Relaxed crystal structures

Sn2GeO4 (I4/mcm), relaxed in r2SCAN+rVV10:
{"group": "I4/mcm", "cell": {"a": 5.21, "c": 15.453}, "sites": [["Sn", "8g", 0, 0.5, 0.1272], ["Ge", "4c", 0, 0, 0], ["O", "8f", 0, 0, 0.1173], ["O", "8h", 0.1712, 0.6712, 0]]}

Sn2GeO4 (P42/mbc), relaxed in r2SCAN+rVV10:
{"group": "P4_2/mbc", "cell": {"a": 8.389, "c": 5.768}, "sites": [["Ge", "4d", 0, 0.5, 0.25], ["Sn", "8h", 0.1392, 0.1612, 0], ["O", "8g", 0.6595, 0.1595, 0.25], ["O", "8h", 0.0973, 0.6173, 0]]}

Sn2GeO4 (P21), relaxed in r2SCAN+rVV10:
{"group": "P2_1", "cell": {"a": 7.959, "b": 4.743, "c": 5.67, "beta": 93.78}, "sites": [["Sn", "2a", -0.0007, 0, 0.7514], ["Sn", "2a", 0.3414, 0.5054, 0.9578], ["Ge", "2a", 0.3131, 0.9882, 0.4556], ["O", "2a", 0.1021, 0.3112, 0.9672], ["O", "2a", 0.1021, 0.1827, 0.4642], ["O", "2a", 0.2364, 0.8178, 0.7358], ["O", "2a", 0.233, 0.6986, 0.2522]]}

Sn2GeO4 (Cc), relaxed in r2SCAN+rVV10:
{"group": "Cc", "cell": {"a": 15.501, "b": 5.417, "c": 5.449, "beta": 90}, "sites": [["Sn", "4a", 0.075, 0.1997, 0], ["Sn", "4a", 0.9037, 0.79, 0.0056], ["Ge", "4a", 0.2501, -0.1674, -0.0644], ["O", "4a", -0.0135, 0.014, 0.2283], ["O", "4a", 0.1374, -0.1587, -0.0887], ["O", "4a", 0.2779, -0.0849, 0.2382], ["O", "4a", 0.3194, 0.5957, 0.8483]]}

Sn2GeO4 (P21/c), relaxed in r2SCAN+rVV10:
{"group": "P2_1/c", "cell": {"a": 8.062, "b": 4.762, "c": 5.371, "beta": 98.13}, "sites": [["Ge", "2a", 0, 0, 0], ["Sn", "4e", 0.3094, 0.0143, 0.715], ["O", "4e", 0.0802, 0.2857, 0.2412], ["O", "4e", 0.217, 0.8491, 1.0344]]}

Sn2GeO4 (Pbam), relaxed in r2SCAN+rVV10:
{"group": "Pbam", "cell": {"a": 8.594, "b": 8.283, "c": 6.118}, "sites": [["Sn", "4f", 0, 0.5, 0.2461], ["Ge", "4g", 0.1597, 0.1661, 0], ["Sn", "4h", 0.8325, 0.1406, 0.5], ["O", "8i", 0.6669, 0.1801, 0.2393], ["O", "4g", 0.1105, 0.628, 0], ["O", "4h", 0.3707, 0.0949, 0.5]]}

Sn2GeO4 (Pc), relaxed in r2SCAN+rVV10:
{"group": "Pc", "cell": {"a": 8.217, "b": 5.3, "c": 5.107, "beta": 92.01}, "sites": [["Sn", "2a", 0, 0.2858, 0], ["Ge", "2a", 0.333, 0.8071, 0.9143], ["Sn", "2a", 0.6509, 0.2202, 0.3391], ["O", "2a", 0.1813, 0.395, 0.3081], ["O", "2a", 0.3177, 0.8972, 1.2456], ["O", "2a", 0.8682, 0.6237, 0.8591], ["O", "2a", 0.6796, 0.1375, -0.0399]]}

Sn2GeO4 (Pc), relaxed in r2SCAN+rVV10:
{"group": "Pc", "cell": {"a": 7.919, "b": 4.745, "c": 5.671, "beta": 94.17}, "sites": [["Sn", "2a", 0, 0.7524, 0], ["Ge", "2a", 0.3171, 0.7287, 0.7097], ["Sn", "2a", 0.659, 0.7455, 0.29], ["O", "2a", 0.1075, 0.0688, 0.2151], ["O", "2a", 0.2349, 0.5535, 0.992], ["O", "2a", 0.9015, 0.44, 0.7812], ["O", "2a", 0.7635, 0.9338, -0.0021]]}

Sn2GeO4 (P-1), relaxed in r2SCAN+rVV10:
{"group": "P-1", "cell": {"a": 7.909, "b": 4.73, "c": 5.682, "alpha": 90.42, "beta": 94.4, "gamma": 91.21}, "sites": [["Sn", "1a", 0, 0, 0], ["Sn", "1g", 0, 0.5, 0.5], ["Sn", "2i", 0.3448, 0.5176, 0.2137], ["Ge", "2i", 0.3152, 0.9986, 0.7118], ["O", "2i", 0.1014, 0.3171, 0.2183], ["O", "2i", 0.1057, 0.1915, 0.7189], ["O", "2i", 0.2394, 0.8274, 0.9899], ["O", "2i", 0.2327, 0.7115, 0.5034]]}

Sn2GeO4 (P21), relaxed in r2SCAN+rVV10:
{"group": "P2_1", "cell": {"a": 34.258, "b": 4.721, "c": 5.803, "beta": 93.46}, "sites": [["Sn", "2a", 0.0387, 0.001, 0.9187], ["Sn", "2a", 0.0387, 0.5012, 0.4187], ["Sn", "2a", 0.116, 0.0015, 0.2563], ["Sn", "2a", 0.116, 0.5009, 0.756], ["Sn", "2a", 0.1935, 0, 0.5935], ["Sn", "2a", 0.1933, 0.5023, 0.0935], ["Sn", "2a", 0.2706, 0.0062, 0.9343], ["Sn", "2a", 0.2705, 0.4982, 0.4318], ["Sn", "2a", 0.3498, -0.0056, 0.2704], ["Sn", "2a", 0.3484, 0.511, 0.7667], ["O", "2a", 0.0624, 0.3046, 0.7139], ["O", "2a", 0.0624, 0.1977, 0.214], ["O", "2a", 0.015, 0.6976, 0.1233], ["O", "2a", 0.015, 0.8047, 0.6233], ["O", "2a", 0.1397, 0.3048, 0.0514], ["O", "2a", 0.1398, 0.1976, 0.5516], ["O", "2a", 0.0923, 0.6976, 0.4607], ["O", "2a", 0.0923, 0.8048, 0.9608], ["O", "2a", 0.217, 0.3039, 0.3886], ["O", "2a", 0.2171, 0.1991, 0.8888], ["O", "2a", 0.1697, 0.6977, 0.7979], ["O", "2a", 0.1697, 0.8049, 0.2981], ["O", "2a", 0.2952, 0.3099, 0.7299], ["O", "2a", 0.2953, 0.1909, 0.2339], ["O", "2a", 0.2472, 0.6952, 0.1347], ["O", "2a", 0.2474, 0.8077, 0.6353], ["O", "2a", 0.371, 0.3358, 0.0843], ["O", "2a", 0.3756, 0.1779, 0.5853], ["O", "2a", 0.3247, 0.6865, 0.4631], ["O", "2a", 0.324, 0.8184, 0.9647], ["Ge", "2a", 0.4095, 0.9194, 0.7544], ["Ge", "2a", 0.4104, 0.605, 0.1655], ["Ge", "2a", 0.4566, 0.2547, 0.9768], ["Ge", "2a", 0.4555, 0.699, 0.5024], ["Ge", "2a", 0.5051, 0.4716, 0.744]]}

Sn4Ge11O8 (P1), no spin, relaxed in r2SCAN+rVV10:
{"group": "P1", "cell": {"a": 25.631, "b": 3.179, "c": 4.62, "alpha": 90.05, "beta": 90.25, "gamma": 89.78}, "sites": [["Sn", "1a", 0, 0, 0], ["Sn", "1a", 0.0949, 0.4971, 0.4997], ["Sn", "1a", 0.9052, 0.503, 0.4954], ["Sn", "1a", 0.8079, 0.0063, -0.0057], ["O", "1a", 0.0609, -0.002, 0.2966], ["O", "1a", 0.9409, 0.002, 0.7032], ["O", "1a", 0.0374, 0.4987, 0.8016], ["O", "1a", 0.9665, 0.5012, 0.208], ["O", "1a", 0.1525, 0.496, 0.1769], ["O", "1a", 0.843, 0.5051, 0.774], ["O", "1a", 0.1345, -0.0043, 0.6973], ["O", "1a", 0.8718, 0.0038, 0.2807], ["Ge", "1a", 0.182, -0.0051, 0.005], ["Ge", "1a", 0.285, -0.011, 0.004], ["Ge", "1a", 0.2837, 0.4336, 0.5091], ["Ge", "1a", 0.3829, 0.4485, 0.5132], ["Ge", "1a", 0.3914, 0.8569, 0.0146], ["Ge", "1a", 0.489, -0.0258, 0.0161], ["Ge", "1a", 0.4883, 0.376, 0.5162], ["Ge", "1a", 0.5963, 0.4411, 0.5191], ["Ge", "1a", 0.5864, 0.8407, 0.0186], ["Ge", "1a", 0.6875, -0.0322, 0.022], ["Ge", "1a", 0.6962, 0.4182, 0.52]]}

Sn2GeO4 (P2/c), relaxed in r2SCAN+rVV10:
{"group": "P2/c", "cell": {"a": 4.735, "b": 5.681, "c": 15.627, "beta": 91.01}, "sites": [["Sn", "2e", 0, 0.0717, 0.25], ["Sn", "2f", 0.5, 0.5676, 0.25], ["Sn", "4g", 0.5145, 0.2353, 0.422], ["Ge", "4g", 0.9988, 0.7352, 0.4068], ["O", "4g", 0.2779, 0.295, 0.3067], ["O", "4g", 0.227, 0.7934, 0.3079], ["O", "4g", 0.8038, 0.0081, 0.3648], ["O", "4g", 0.73, 0.5233, 0.3623]]}

Sn2GeO4 (P21/c), relaxed in r2SCAN+rVV10:
{"group": "P2_1/c", "cell": {"a": 4.743, "b": 5.661, "c": 15.984, "beta": 91.14}, "sites": [["Sn", "2a", 0, 0, 0], ["Sn", "2d", 0.5, 0.5, 0], ["Sn", "4e", 0.5155, 0.1774, 0.17], ["Ge", "4e", 0.9966, 0.6773, 0.1556], ["O", "4e", 0.3158, 0.2077, 0.0503], ["O", "4e", 0.1915, 0.7075, 0.0525], ["O", "4e", 0.8245, 0.9637, 0.1176], ["O", "4e", 0.7115, 0.4774, 0.1145]]}

Sn2GeO4 (P21/c), relaxed in r2SCAN+rVV10:
{"group": "P2_1/n", "cell": {"a": 7.147, "b": 6.984, "c": 10.901, "beta": 120.15}, "sites": [["Sn", "4e", 0.2313, 0.3927, 0.5135], ["Sn", "4e", 0.1936, 0.9408, 0.3368], ["Ge", "4e", 0.2387, 0.8566, 0.656], ["O", "4e", 0.2178, 0.0315, 0.5341], ["O", "4e", 0.1045, 0.8968, 0.7545], ["O", "4e", 0.5072, 0.8052, 0.7749], ["O", "4e", 0.098, 0.6529, 0.5549]]}

Sn2GeO4 (P-1), relaxed in r2SCAN+rVV10:
{"group": "P-1", "cell": {"a": 8.843, "b": 4.768, "c": 5.674, "alpha": 90.49, "beta": 75.6, "gamma": 75.56}, "sites": [["Sn", "1a", 0, 0, 0], ["Sn", "1g", 0, 0.5, 0.5], ["Sn", "2i", 0.327, 0.3575, 0.0487], ["Ge", "2i", 0.3003, 0.8477, 0.5598], ["O", "2i", 0.0995, 0.266, 0.1688], ["O", "2i", 0.0999, 0.1407, 0.6682], ["O", "2i", 0.2257, 0.7139, 0.8757], ["O", "2i", 0.2208, 0.5978, 0.3944]]}

Sn2GeO4 (P21), relaxed in r2SCAN+rVV10:
{"group": "P2_1", "cell": {"a": 9.313, "b": 4.708, "c": 10.262, "beta": 110.92}, "sites": [["Sn", "2a", 0.0908, 0, 0.4136], ["Sn", "2a", 0.3436, 0.51, 0.6786], ["Sn", "2a", 0.372, 0.508, 0.3688], ["Sn", "2a", 0.3845, 0.5082, 0.0586], ["Ge", "2a", 0.1233, 0.0174, 0.1202], ["Ge", "2a", 0.1227, 0.0132, 0.8365], ["O", "2a", 0.0061, 0.1957, 0.2135], ["O", "2a", 0.0291, 0.2121, 0.9466], ["O", "2a", 0.207, 0.8207, 0.2905], ["O", "2a", 0.2337, 0.8545, 0.0153], ["O", "2a", 0.2469, 0.3277, 0.4781], ["O", "2a", 0.2783, 0.2987, 0.1816], ["O", "2a", 0.4574, 0.7099, 0.5585], ["O", "2a", 0.4972, 0.6829, 0.258]]}
